Relaxed structures: InP/In0.1875Al0.3125Ga0.5As on InP(110)

Each layer is strained to the substrate's lattice, and an alloy is one quasirandom cell.

A superlattice of the two layers (Al10As32Ga16In38P32), relaxed in r2SCAN:
128
Lattice="8.3226 0 0 0 11.77 0 0 0 32.6446" pbc="T T T"
P 2.083 4.282 0.979
P 6.239 4.317 0.957
In 0.018 5.786 1.037
In 4.143 5.794 1.021
P 2.08 10.209 0.952
In 0.018 11.738 1.035
In 4.142 11.738 1.022
P 6.241 10.293 1.088
P 0.005 1.4 3.134
P 4.154 1.396 3.128
In 2.081 2.865 3.105
In 6.239 2.864 3.072
P 4.161 7.268 3.103
P 8.32 7.27 3.108
In 2.08 8.748 3.061
In 6.239 8.751 3.114
P 2.079 4.345 5.181
P 6.24 4.334 5.164
In 4.162 5.812 5.196
In 8.318 5.811 5.196
P 2.079 10.21 5.161
P 6.24 10.213 5.201
In 4.159 11.685 5.201
In 8.321 11.685 5.2
P 4.158 1.391 7.279
P 8.322 1.395 7.272
In 2.08 2.867 7.261
In 6.238 2.866 7.253
P 4.159 7.276 7.283
P 8.32 7.28 7.275
In 6.238 8.748 7.281
In 2.08 8.75 7.255
P 2.079 4.335 9.347
P 6.239 4.334 9.342
P 2.079 10.22 9.343
In 4.158 5.808 9.369
In 8.321 5.805 9.35
P 6.239 10.225 9.355
In 4.157 11.696 9.367
In 8.321 11.693 9.351
P 8.32 1.39 11.432
In 2.076 2.866 11.428
In 6.241 2.866 11.427
P 8.32 7.273 11.431
In 6.241 8.75 11.429
In 2.076 8.75 11.428
P 4.158 1.398 11.453
P 4.159 7.28 11.456
P 2.083 4.336 13.509
P 6.234 4.335 13.512
In 4.158 5.806 13.542
In 8.321 5.808 13.519
P 2.084 10.221 13.512
P 6.234 10.225 13.504
In 4.158 11.695 13.537
In 8.321 11.696 13.519
P 8.321 1.451 15.562
In 2.113 2.878 15.597
In 6.205 2.878 15.602
P 8.32 7.338 15.557
In 2.113 8.761 15.601
In 6.204 8.758 15.581
P 4.158 1.338 15.672
P 4.158 7.222 15.674
Al 4.158 0.037 17.659
In 8.32 0.028 17.658
As 6.143 4.446 17.727
As 2.175 4.456 17.711
Ga 4.162 5.932 17.676
In 8.318 5.932 17.663
As 2.181 10.322 17.73
As 6.136 10.321 17.696
As 4.164 1.555 19.642
As 0.009 1.665 19.716
Ga 2.12 3.002 19.688
Al 6.216 3.008 19.714
As 4.165 7.435 19.677
As -0.001 7.542 19.743
Al 2.112 8.886 19.723
Al 6.214 8.896 19.688
Al 0.022 0.116 21.632
Ga 4.152 0.092 21.632
As 2.097 4.493 21.649
Ga 0.025 5.938 21.635
Ga 4.15 5.915 21.635
As 6.246 10.509 21.551
As 6.238 4.525 21.67
As 2.094 10.421 21.67
As 4.164 1.539 23.639
As 0.004 1.646 23.568
Ga 2.116 3.004 23.632
Ga 6.213 3.013 23.636
As 4.075 7.34 23.637
As 0.106 7.446 23.571
Ga 2.125 8.888 23.63
In 6.219 8.881 23.61
In 0.019 0.07 25.667
Al 4.146 0.073 25.657
As 2.174 4.402 25.673
As 6.145 4.424 25.668
In 0.012 5.914 25.683
Ga 4.145 5.915 25.663
As 2.182 10.302 25.666
As 6.141 10.386 25.747
As 4.154 1.556 27.646
As 0.008 1.672 27.746
Ga 2.117 3 27.692
Al 6.21 3.009 27.691
As 4.162 7.423 27.654
Al 2.112 8.885 27.693
Al 6.207 8.901 27.697
As 8.317 7.543 27.751
Al 0.015 0.103 29.637
Ga 4.149 0.091 29.628
As 2.086 4.502 29.647
Ga 0.016 5.938 29.637
Ga 4.145 5.926 29.625
As 6.243 10.498 29.578
As 6.237 4.527 29.656
As 2.084 10.416 29.652
As 0 1.593 31.596
As 4.161 1.6 31.579
Ga 2.078 2.998 31.629
Ga 6.244 3.004 31.626
As 0.1 7.393 31.607
As 4.065 7.403 31.582
Ga 2.081 8.886 31.623
In 6.247 8.873 31.64
